Relaxed structures from a DFT study of these cases:
- MoCl5 adsorbed on a full inhibitor layer of benzotriazole (bound by benzotriazole → C6H4N3* + ½ H2; 5.0 per nm²) on bare TiN(100)
- the reaction MoCl5 → MoCl4* + Cl* at a full inhibitor layer of benzotriazole (bound by benzotriazole → C6H4N3* + ½ H2; 5.0 per nm²) on bare TiN(100)
- the reaction [C6H4N3]* + MoCl5 → Cl* + [C6H4N3]MoCl4* at a full inhibitor layer of benzotriazole (bound by benzotriazole → C6H4N3* + ½ H2; 5.0 per nm²) on bare TiN(100)
- MoCl5 adsorbed on a full inhibitor layer of benzotriazole (bound by benzotriazole → C6H4N3* + ½ H2; 5.0 per nm²), less one molecule per cell, on bare TiN(100)
- the reaction MoCl5 → MoCl4* + Cl* at a full inhibitor layer of benzotriazole (bound by benzotriazole → C6H4N3* + ½ H2; 5.0 per nm²), less one molecule per cell, on bare TiN(100)
- the reaction MoCl5 → MoCl5* (between the inhibitors) at a full inhibitor layer of benzotriazole (bound by benzotriazole → C6H4N3* + ½ H2; 5.0 per nm²), less one molecule per cell, on bare TiN(100)

They can include metastable forms and reference structures, such as a clean host or a free molecule. Learned potentials proposed many of the starting structures, and made any amorphous part.

A slab (C48Cl5H32MoN104Ti80, net moment 1.7 μB), relaxed in r2SCAN+rVV10 with the first 80 atoms held:
270
Lattice="13.3585 0 0 0 13.3585 0 0 0 30" pbc="T T F"
N 0 0 6
N 6.679 0 6
Ti 4.676 0.668 6
Ti 11.355 0.668 6
N 2.672 1.336 6
N 9.351 1.336 6
Ti 0.668 2.004 6
Ti 7.347 2.004 6
N 5.343 2.672 6
N 12.023 2.672 6
Ti 3.34 3.34 6
Ti 10.019 3.34 6
N 1.336 4.008 6
N 8.015 4.008 6
Ti 6.011 4.676 6
Ti 12.691 4.676 6
N 4.008 5.343 6
N 10.687 5.343 6
Ti 2.004 6.011 6
Ti 8.683 6.011 6
N 0 6.679 6
N 6.679 6.679 6
Ti 4.676 7.347 6
Ti 11.355 7.347 6
N 2.672 8.015 6
N 9.351 8.015 6
Ti 0.668 8.683 6
Ti 7.347 8.683 6
N 5.343 9.351 6
N 12.023 9.351 6
Ti 3.34 10.019 6
Ti 10.019 10.019 6
N 1.336 10.687 6
N 8.015 10.687 6
Ti 6.011 11.355 6
Ti 12.691 11.355 6
N 4.008 12.023 6
N 10.687 12.023 6
Ti 2.004 12.691 6
Ti 8.683 12.691 6
Ti 0 0 8.112
Ti 6.679 0 8.112
N 4.676 0.668 8.112
N 11.355 0.668 8.112
Ti 2.672 1.336 8.112
Ti 9.351 1.336 8.112
N 0.668 2.004 8.112
N 7.347 2.004 8.112
Ti 5.343 2.672 8.112
Ti 12.023 2.672 8.112
N 3.34 3.34 8.112
N 10.019 3.34 8.112
Ti 1.336 4.008 8.112
Ti 8.015 4.008 8.112
N 6.011 4.676 8.112
N 12.691 4.676 8.112
Ti 4.008 5.343 8.112
Ti 10.687 5.343 8.112
N 2.004 6.011 8.112
N 8.683 6.011 8.112
Ti 0 6.679 8.112
Ti 6.679 6.679 8.112
N 4.676 7.347 8.112
N 11.355 7.347 8.112
Ti 2.672 8.015 8.112
Ti 9.351 8.015 8.112
N 0.668 8.683 8.112
N 7.347 8.683 8.112
Ti 5.343 9.351 8.112
Ti 12.023 9.351 8.112
N 3.34 10.019 8.112
N 10.019 10.019 8.112
Ti 1.336 10.687 8.112
Ti 8.015 10.687 8.112
N 6.011 11.355 8.112
N 12.691 11.355 8.112
Ti 4.008 12.023 8.112
Ti 10.687 12.023 8.112
N 2.004 12.691 8.112
N 8.683 12.691 8.112
N 6.684 0.005 10.234
Ti 4.69 0.66 10.218
Ti 11.328 0.672 10.24
N 2.678 1.338 10.245
Ti 0.661 2.022 10.211
Ti 7.36 2.023 10.231
Ti 3.347 3.358 10.243
Ti 6.013 4.689 10.242
Ti 12.691 4.67 10.235
Ti 1.995 5.979 10.242
Ti 4.693 7.348 10.231
Ti 11.349 7.336 10.227
N 2.665 8.009 10.244
Ti 0.643 8.669 10.218
N 12.021 9.344 10.223
Ti 3.363 10.031 10.211
Ti 10.022 10.01 10.223
N 1.331 10.682 10.236
Ti 12.663 11.348 10.215
Ti 6.011 11.354 10.224
N 4.013 12.027 10.249
Ti 2.023 12.683 10.229
Ti 8.692 12.694 10.225
N 13.355 13.355 10.242
N 9.35 1.342 10.277
N 5.341 2.675 10.251
N 12.012 2.665 10.252
Ti 10.011 3.338 10.254
N 1.341 4.001 10.271
N 8.018 4.018 10.28
N 10.678 5.336 10.265
N 4.004 5.351 10.271
Ti 8.674 6.012 10.262
N 0.002 6.67 10.258
N 6.685 6.69 10.271
N 9.345 8.01 10.288
Ti 7.346 8.684 10.259
N 5.35 9.356 10.264
N 8.016 10.683 10.256
N 10.685 12.023 10.254
Ti 2.681 1.327 12.24
N 0.698 1.939 12.227
N 7.346 2.017 12.212
N 12.709 4.639 12.212
N 5.998 4.7 12.221
N 11.36 7.338 12.215
Ti 2.649 8.009 12.226
N 10.028 10.006 12.21
Ti 1.336 10.685 12.224
N 8.691 12.696 12.205
Ti 0.001 13.34 12.229
N 4.636 7.416 12.256
Ti 12.053 9.365 12.334
N 3.287 10.002 12.251
N 6.049 11.373 12.278
Ti 6.676 13.35 12.339
N 4.679 0.666 12.373
N 11.351 0.657 12.395
Ti 5.336 2.659 12.368
Ti 12.019 2.656 12.355
N 3.34 3.333 12.402
N 10.011 3.332 12.423
Ti 1.34 3.985 12.419
Ti 10.679 5.333 12.383
Ti 4.011 5.351 12.404
N 2 6.006 12.411
N 8.683 6.018 12.436
Ti 6.686 6.717 12.412
Ti 13.355 6.665 12.4
Ti 9.404 8.032 12.421
N 0.67 8.68 12.368
N 7.349 8.702 12.428
Ti 5.313 9.391 12.397
Ti 8.02 10.682 12.38
N 12.692 11.357 12.366
Ti 3.998 12.047 12.384
Ti 10.68 12.023 12.399
N 1.997 12.687 12.387
Ti 9.323 1.333 12.459
Ti 7.985 4.014 12.454
N 7.308 0.295 14.295
N 12.82 2.818 14.315
N 5.997 3.006 14.337
N 11.477 5.62 14.331
N 11.619 9.104 14.315
N 4.736 5.858 14.397
N 12.683 6.249 14.39
N 5.944 6.485 14.377
N 4.813 10.162 14.412
N 8.763 11.053 14.355
N 4.264 11.414 14.362
N 9.995 11.637 14.388
N 8.491 0.945 14.476
N 0.67 3.415 14.456
N 7.163 3.699 14.458
N 10.438 8.471 14.552
H 0.813 10.205 15.112
N 12.447 2.118 15.348
N 6.672 0.011 15.389
N 5.361 2.831 15.459
N 11.117 5.084 15.456
C 12.265 9.216 15.498
N 8.286 10.775 15.531
H 3.234 0.445 15.635
N 4.155 5.924 15.566
C 6.133 6.983 15.621
H 8.049 8.01 15.601
N 4.879 9.69 15.616
C 3.99 11.756 15.643
C 1.086 3.08 15.713
C 13.108 6.1 15.671
C 10.321 11.722 15.701
C 8.594 1.093 15.828
C 7.252 4.007 15.782
H 1.7 7.052 15.836
N 10.295 8.179 15.813
C 0.151 9.749 15.846
H 12.302 12.614 15.823
H 9.038 5.207 16.05
H 2.985 4.08 16.069
H 10.418 2.19 16.23
C 7.176 7.725 16.168
C 3.478 12.923 16.219
C 0.067 2.271 16.276
C 12.098 5.371 16.346
C 0.904 6.515 16.336
C 7.441 0.488 16.394
C 6.117 3.437 16.41
C 5.001 6.609 16.381
C 4.385 10.656 16.438
C 9.23 11.178 16.422
C 11.462 12.191 16.36
C 2.209 3.439 16.465
C 8.175 4.756 16.516
C 11.413 8.633 16.459
C 9.545 1.708 16.647
C 0.506 9.687 17.178
C 7.059 8.057 17.496
H 1.465 10.082 17.495
C 0.112 1.828 17.602
C 3.37 12.932 17.595
C 12.2 5.055 17.704
C 0.984 6.199 17.675
C 4.902 6.948 17.735
C 11.47 12.079 17.733
C 7.221 0.449 17.775
C 2.232 3.003 17.773
C 5.908 3.556 17.789
C 11.784 8.581 17.807
C 4.275 10.684 17.832
C 9.237 11.119 17.82
C 7.935 4.889 17.865
H 12.656 1.251 18.019
C 9.31 1.668 18.005
H 7.863 8.611 17.965
H 2.992 0.462 18.08
C 13.012 9.111 18.145
H 11.416 4.499 18.206
H 1.852 6.516 18.239
H 6.334 13.333 18.177
C 1.203 2.22 18.342
H 5.065 3.076 18.265
H 4.066 6.628 18.343
C 5.944 7.671 18.273
H 12.352 12.384 18.282
H 3.052 3.309 18.41
C 13.332 5.483 18.355
H 4.586 9.84 18.431
H 8.378 10.75 18.364
C 3.756 11.831 18.391
C 6.823 4.293 18.502
H 8.615 5.487 18.46
C 10.371 11.564 18.456
C 8.172 1.044 18.567
H 11.139 8.13 18.551
H 10.02 2.143 18.673
H 13.347 9.064 19.174
H 5.913 7.925 19.327
H 1.275 1.944 19.388
H 0.107 5.281 19.409
H 10.432 11.523 19.537
H 3.649 11.898 19.468
H 8.05 1.053 19.643
H 6.686 4.436 19.567
Cl 2.8 8.788 20.262
Cl 2.589 4.909 20.789
Cl 0.299 7.141 21.49
Cl 5.009 6.866 21.698
Mo 2.654 7.004 21.663
Cl 2.57 7.311 23.873

A slab (C48H32N104Ti80), relaxed in r2SCAN+rVV10 with the first 80 atoms held:
264
Lattice="13.3585 0 0 0 13.3585 0 0 0 27.5" pbc="T T F"
N 0 0 6
N 6.679 0 6
Ti 4.676 0.668 6
Ti 11.355 0.668 6
N 2.672 1.336 6
N 9.351 1.336 6
Ti 0.668 2.004 6
Ti 7.347 2.004 6
N 5.343 2.672 6
N 12.023 2.672 6
Ti 3.34 3.34 6
Ti 10.019 3.34 6
N 1.336 4.008 6
N 8.015 4.008 6
Ti 6.011 4.676 6
Ti 12.691 4.676 6
N 4.008 5.343 6
N 10.687 5.343 6
Ti 2.004 6.011 6
Ti 8.683 6.011 6
N 0 6.679 6
N 6.679 6.679 6
Ti 4.676 7.347 6
Ti 11.355 7.347 6
N 2.672 8.015 6
N 9.351 8.015 6
Ti 0.668 8.683 6
Ti 7.347 8.683 6
N 5.343 9.351 6
N 12.023 9.351 6
Ti 3.34 10.019 6
Ti 10.019 10.019 6
N 1.336 10.687 6
N 8.015 10.687 6
Ti 6.011 11.355 6
Ti 12.691 11.355 6
N 4.008 12.023 6
N 10.687 12.023 6
Ti 2.004 12.691 6
Ti 8.683 12.691 6
Ti 0 0 8.112
Ti 6.679 0 8.112
N 4.676 0.668 8.112
N 11.355 0.668 8.112
Ti 2.672 1.336 8.112
Ti 9.351 1.336 8.112
N 0.668 2.004 8.112
N 7.347 2.004 8.112
Ti 5.343 2.672 8.112
Ti 12.023 2.672 8.112
N 3.34 3.34 8.112
N 10.019 3.34 8.112
Ti 1.336 4.008 8.112
Ti 8.015 4.008 8.112
N 6.011 4.676 8.112
N 12.691 4.676 8.112
Ti 4.008 5.343 8.112
Ti 10.687 5.343 8.112
N 2.004 6.011 8.112
N 8.683 6.011 8.112
Ti 0 6.679 8.112
Ti 6.679 6.679 8.112
N 4.676 7.347 8.112
N 11.355 7.347 8.112
Ti 2.672 8.015 8.112
Ti 9.351 8.015 8.112
N 0.668 8.683 8.112
N 7.347 8.683 8.112
Ti 5.343 9.351 8.112
Ti 12.023 9.351 8.112
N 3.34 10.019 8.112
N 10.019 10.019 8.112
Ti 1.336 10.687 8.112
Ti 8.015 10.687 8.112
N 6.011 11.355 8.112
N 12.691 11.355 8.112
Ti 4.008 12.023 8.112
Ti 10.687 12.023 8.112
N 2.004 12.691 8.112
N 8.683 12.691 8.112
N 6.684 0.004 10.232
Ti 4.69 0.66 10.22
Ti 11.328 0.673 10.241
N 2.677 1.338 10.244
Ti 0.66 2.023 10.211
Ti 7.359 2.022 10.231
Ti 3.348 3.357 10.247
Ti 6.012 4.688 10.242
Ti 12.69 4.669 10.235
Ti 1.996 5.979 10.244
Ti 4.693 7.348 10.231
Ti 11.35 7.335 10.227
N 2.667 8.008 10.242
Ti 0.644 8.669 10.217
N 12.02 9.344 10.22
Ti 3.364 10.031 10.21
Ti 10.021 10.012 10.223
N 1.332 10.683 10.234
Ti 12.663 11.349 10.214
Ti 6.011 11.354 10.225
N 4.013 12.026 10.25
Ti 2.023 12.684 10.227
Ti 8.69 12.694 10.226
N 13.355 13.356 10.24
N 9.349 1.342 10.278
N 5.342 2.675 10.251
N 12.012 2.665 10.252
Ti 10.013 3.339 10.258
N 1.341 4.001 10.27
N 8.018 4.018 10.277
N 4.005 5.35 10.271
N 10.679 5.336 10.268
Ti 8.675 6.011 10.264
N 0.002 6.669 10.253
N 6.685 6.69 10.268
N 9.346 8.01 10.286
Ti 7.346 8.686 10.261
N 5.35 9.355 10.261
N 8.015 10.684 10.257
N 10.684 12.024 10.251
Ti 2.683 1.326 12.239
N 0.696 1.939 12.229
N 7.346 2.014 12.213
N 12.708 4.641 12.215
N 5.998 4.7 12.221
N 11.361 7.338 12.219
Ti 2.649 8.007 12.223
N 3.287 10.003 12.25
N 10.027 10.007 12.211
Ti 1.336 10.686 12.22
N 8.69 12.696 12.207
Ti 0.002 13.341 12.226
N 4.638 7.412 12.258
Ti 12.052 9.364 12.321
N 6.046 11.371 12.285
Ti 6.669 13.349 12.332
N 4.678 0.665 12.378
N 11.351 0.658 12.399
Ti 5.336 2.658 12.363
Ti 12.014 2.657 12.354
N 3.341 3.332 12.409
N 10.011 3.334 12.431
Ti 1.342 3.986 12.407
Ti 7.992 4.019 12.439
Ti 4.014 5.349 12.401
Ti 10.684 5.337 12.388
N 2.002 6.006 12.414
N 8.685 6.019 12.441
Ti 0 6.668 12.382
Ti 6.687 6.721 12.4
Ti 9.4 8.029 12.407
N 0.671 8.681 12.367
N 7.35 8.703 12.433
Ti 5.315 9.39 12.387
Ti 8.022 10.682 12.379
N 12.691 11.357 12.366
Ti 3.999 12.044 12.38
Ti 10.684 12.026 12.385
N 1.997 12.686 12.389
Ti 9.319 1.33 12.454
N 7.279 0.282 14.296
N 12.813 2.827 14.33
N 6.009 3.01 14.346
N 11.616 9.106 14.312
N 7.171 3.708 14.444
N 11.511 5.626 14.367
N 4.755 5.857 14.423
N 12.714 6.26 14.385
N 5.952 6.497 14.38
N 4.8 10.136 14.415
N 8.782 11.061 14.373
N 4.262 11.387 14.381
N 10.011 11.65 14.379
N 8.46 0.925 14.497
N 0.671 3.407 14.455
N 10.444 8.472 14.568
H 0.814 10.226 15.06
N 12.433 2.153 15.378
N 6.636 13.328 15.38
N 5.411 2.809 15.486
N 11.187 5.107 15.512
H 8.054 8.061 15.549
C 12.279 9.227 15.481
N 4.213 5.885 15.613
C 6.176 6.972 15.626
N 4.834 9.63 15.609
N 8.332 10.787 15.561
H 3.231 0.398 15.682
C 1.095 3.078 15.708
C 13.178 6.133 15.652
H 1.777 7.082 15.731
C 3.963 11.702 15.662
C 10.366 11.742 15.682
H 12.344 12.645 15.747
C 7.301 3.997 15.765
N 10.32 8.184 15.834
C 0.167 9.771 15.806
C 8.557 1.037 15.851
H 3.036 4.015 16.015
H 9.078 5.223 15.982
C 7.217 7.736 16.146
H 10.386 2.116 16.285
C 0.067 2.298 16.292
C 0.999 6.554 16.268
C 11.52 12.221 16.309
C 3.452 12.862 16.253
C 7.403 0.419 16.399
C 2.247 3.404 16.433
C 6.195 3.406 16.421
C 12.195 5.41 16.369
C 5.077 6.565 16.413
C 4.33 10.58 16.442
C 9.295 11.196 16.429
C 8.241 4.748 16.473
C 11.445 8.645 16.458
C 9.509 1.628 16.688
C 0.543 9.726 17.131
H 1.5 10.139 17.427
C 7.139 8.054 17.48
C 0.131 1.859 17.619
C 1.137 6.249 17.603
C 3.315 12.845 17.626
C 2.295 2.961 17.738
C 12.351 5.107 17.725
C 11.564 12.118 17.682
C 7.182 0.341 17.778
C 6.044 3.491 17.81
C 8.059 4.848 17.833
C 5.019 6.885 17.774
C 11.837 8.608 17.799
C 4.186 10.58 17.834
C 9.339 11.146 17.827
H 7.94 8.633 17.923
C 9.273 1.549 18.044
H 2.937 0.37 18.121
H 12.669 1.304 18.055
H 2.037 6.561 18.118
C 13.065 9.153 18.112
H 12.459 12.433 18.204
H 6.294 13.213 18.164
C 1.254 2.213 18.331
H 5.23 2.983 18.309
H 3.153 3.224 18.343
H 11.594 4.545 18.258
C 0.152 5.542 18.326
C 6.062 7.627 18.287
H 8.759 5.443 18.41
H 4.205 6.538 18.398
H 4.478 9.716 18.416
H 8.495 10.776 18.395
C 10.486 11.602 18.433
C 3.673 11.723 18.407
C 6.986 4.218 18.499
C 8.134 0.911 18.587
H 11.199 8.163 18.553
H 9.986 2.002 18.725
H 0.049 9.137 19.14
H 6.065 7.881 19.342
H 1.345 1.919 19.371
H 0.328 5.325 19.373
H 10.571 11.57 19.513
H 3.547 11.776 19.482
H 6.906 4.316 19.576
H 8.014 0.886 19.664

A slab (C48Cl5H32MoN104Ti80, net moment 2.9 μB), relaxed in r2SCAN+rVV10 with the first 80 atoms held:
270
Lattice="13.3585 0 0 0 13.3585 0 0 0 30" pbc="T T F"
N 0 0 6
N 6.679 0 6
Ti 4.676 0.668 6
Ti 11.355 0.668 6
N 2.672 1.336 6
N 9.351 1.336 6
Ti 0.668 2.004 6
Ti 7.347 2.004 6
N 5.343 2.672 6
N 12.023 2.672 6
Ti 3.34 3.34 6
Ti 10.019 3.34 6
N 1.336 4.008 6
N 8.015 4.008 6
Ti 6.011 4.676 6
Ti 12.691 4.676 6
N 4.008 5.343 6
N 10.687 5.343 6
Ti 2.004 6.011 6
Ti 8.683 6.011 6
N 0 6.679 6
N 6.679 6.679 6
Ti 4.676 7.347 6
Ti 11.355 7.347 6
N 2.672 8.015 6
N 9.351 8.015 6
Ti 0.668 8.683 6
Ti 7.347 8.683 6
N 5.343 9.351 6
N 12.023 9.351 6
Ti 3.34 10.019 6
Ti 10.019 10.019 6
N 1.336 10.687 6
N 8.015 10.687 6
Ti 6.011 11.355 6
Ti 12.691 11.355 6
N 4.008 12.023 6
N 10.687 12.023 6
Ti 2.004 12.691 6
Ti 8.683 12.691 6
Ti 0 0 8.112
Ti 6.679 0 8.112
N 4.676 0.668 8.112
N 11.355 0.668 8.112
Ti 2.672 1.336 8.112
Ti 9.351 1.336 8.112
N 0.668 2.004 8.112
N 7.347 2.004 8.112
Ti 5.343 2.672 8.112
Ti 12.023 2.672 8.112
N 3.34 3.34 8.112
N 10.019 3.34 8.112
Ti 1.336 4.008 8.112
Ti 8.015 4.008 8.112
N 6.011 4.676 8.112
N 12.691 4.676 8.112
Ti 4.008 5.343 8.112
Ti 10.687 5.343 8.112
N 2.004 6.011 8.112
N 8.683 6.011 8.112
Ti 0 6.679 8.112
Ti 6.679 6.679 8.112
N 4.676 7.347 8.112
N 11.355 7.347 8.112
Ti 2.672 8.015 8.112
Ti 9.351 8.015 8.112
N 0.668 8.683 8.112
N 7.347 8.683 8.112
Ti 5.343 9.351 8.112
Ti 12.023 9.351 8.112
N 3.34 10.019 8.112
N 10.019 10.019 8.112
Ti 1.336 10.687 8.112
Ti 8.015 10.687 8.112
N 6.011 11.355 8.112
N 12.691 11.355 8.112
Ti 4.008 12.023 8.112
Ti 10.687 12.023 8.112
N 2.004 12.691 8.112
N 8.683 12.691 8.112
N 6.683 0.006 10.237
Ti 4.675 0.666 10.232
Ti 0.673 1.997 10.246
Ti 7.355 2.017 10.229
Ti 3.336 3.335 10.249
Ti 6.008 4.685 10.239
Ti 12.695 4.664 10.226
Ti 1.997 5.981 10.223
Ti 8.67 6.004 10.247
N 0.006 6.677 10.225
Ti 4.694 7.35 10.216
Ti 11.357 7.338 10.218
N 2.665 8.015 10.237
N 9.345 8.008 10.233
Ti 0.64 8.7 10.224
Ti 7.337 8.674 10.221
N 5.34 9.357 10.241
Ti 3.339 10.047 10.213
Ti 10.032 10.022 10.225
N 8.017 10.682 10.226
Ti 6.015 11.357 10.208
Ti 8.7 12.701 10.221
Ti 11.348 0.659 10.258
N 2.675 1.329 10.262
N 9.356 1.343 10.277
N 5.34 2.673 10.264
N 12.02 2.661 10.257
Ti 10.019 3.336 10.253
N 1.339 3.995 10.28
N 8.019 4.014 10.259
N 4.002 5.343 10.252
N 10.683 5.337 10.283
N 6.679 6.682 10.273
N 12.018 9.35 10.27
N 1.325 10.691 10.256
Ti 12.675 11.353 10.256
N 4.009 12.031 10.269
N 10.687 12.024 10.282
Ti 1.997 12.687 10.258
N 13.352 13.351 10.274
N 7.345 2.013 12.203
N 5.998 4.703 12.212
N 12.698 4.679 12.212
N 11.367 7.331 12.195
Ti 2.664 8.016 12.213
N 3.31 10.011 12.227
N 10.018 10.017 12.206
N 8.691 12.692 12.213
N 0.684 1.963 12.261
Ti 0.037 6.692 12.339
N 4.644 7.408 12.254
Ti 9.32 7.979 12.319
N 0.658 8.673 12.348
Ti 8.006 10.655 12.325
N 6.053 11.365 12.255
N 2.014 12.676 12.338
Ti 6.702 13.349 12.345
N 4.711 0.66 12.351
N 11.326 0.662 12.402
Ti 2.675 1.315 12.389
Ti 5.352 2.665 12.388
Ti 12.008 2.658 12.364
N 3.345 3.349 12.388
N 10.02 3.345 12.424
Ti 1.328 3.987 12.447
Ti 8.022 4.038 12.394
Ti 4 5.344 12.364
Ti 10.747 5.357 12.399
N 2.008 6.011 12.373
N 8.678 6.011 12.407
Ti 6.642 6.716 12.442
N 7.331 8.682 12.383
Ti 11.984 9.341 12.43
Ti 5.321 9.369 12.35
Ti 1.348 10.68 12.379
N 12.656 11.327 12.357
Ti 4.052 12.035 12.4
Ti 13.344 13.336 12.386
Ti 9.334 1.35 12.455
Ti 10.63 12.02 12.466
N 9.995 8.218 14.24
N 7.367 0.316 14.303
N 12.676 3.026 14.299
N 7.301 3.736 14.341
N 4.647 5.807 14.322
N 12.972 6.473 14.317
N 4.851 10.032 14.339
N 8.598 10.914 14.291
N 6.098 3.096 14.391
N 8.509 1.027 14.502
N 0.543 3.569 14.497
N 5.821 6.461 14.52
N 11.146 8.895 14.466
N 4.568 11.356 14.478
N 11.787 5.847 14.575
N 9.734 11.613 14.552
Cl 2.745 1.26 14.756
Cl 1.576 10.583 14.751
Cl 13.17 13.266 14.872
H 2.039 7.837 15.104
N 9.386 7.801 15.305
N 7.923 10.544 15.341
N 6.716 0.027 15.386
N 12.024 2.759 15.384
N 3.931 5.658 15.391
N 4.806 9.36 15.444
H 9.517 5.097 15.547
C 0.176 6.784 15.509
N 5.604 3.038 15.596
C 7.579 4.114 15.605
C 1.344 7.463 15.846
C 11.244 8.939 15.824
C 4.415 11.537 15.813
C 8.557 1.218 15.855
C 0.674 3.63 15.856
N 11.58 5.735 15.851
C 5.833 6.743 15.857
C 9.762 11.708 15.916
C 8.675 4.782 16.141
H 4.37 0.317 16.241
Mo 1.818 12.718 16.19
H 10.269 2.447 16.284
H 2.648 4.376 16.295
H 7.577 7.935 16.265
C 10.132 8.232 16.344
H 12.989 10.119 16.316
C 7.426 0.567 16.402
C 12.827 3.129 16.405
C 6.505 3.664 16.403
C 4.641 6.213 16.4
C 4.548 10.267 16.419
C 8.619 11.015 16.399
C 12.643 6.311 16.491
H 11.463 12.926 16.505
C 4.212 12.678 16.623
C 9.424 1.921 16.695
C 1.703 4.054 16.7
C 6.712 7.45 16.684
C 12.15 9.552 16.683
C 10.611 12.349 16.826
C 1.569 7.68 17.189
C 8.663 4.978 17.501
H 2.435 8.254 17.489
C 9.918 8.089 17.719
C 7.169 0.549 17.778
Cl 1.623 0.982 17.819
C 12.584 3.111 17.783
C 6.499 3.895 17.783
C 4.336 6.289 17.765
C 12.907 6.496 17.848
C 4.467 10.09 17.803
C 8.322 10.909 17.762
Cl 1.211 11.193 17.866
C 9.139 1.918 18.04
H 9.525 5.446 17.961
C 6.407 7.514 18.024
C 11.915 9.422 18.032
C 4.155 12.47 18.006
C 1.447 4.032 18.052
H 3.419 5.867 18.148
H 9.061 7.55 18.091
H 7.434 10.381 18.086
H 6.329 0 18.175
H 11.663 2.711 18.178
C 0.695 7.191 18.175
H 4.55 9.103 18.229
C 10.308 12.237 18.163
C 7.585 4.558 18.309
H 5.676 3.555 18.399
C 10.824 8.694 18.55
C 8.038 1.231 18.586
C 0.222 3.589 18.594
H 12.226 6.128 18.602
C 5.247 6.924 18.572
C 4.278 11.204 18.588
C 9.186 11.52 18.634
H 4.013 13.336 18.638
H 9.77 2.482 18.715
H 2.225 4.336 18.743
H 7.069 8.059 18.688
H 12.594 9.906 18.72
H 10.956 12.727 18.88
H 0.921 7.389 19.217
H 7.623 4.751 19.375
H 5.066 6.998 19.639
H 10.697 8.635 19.625
H 7.879 1.252 19.658
H 0.092 3.587 19.67
H 4.194 11.104 19.663
H 9.001 11.476 19.701
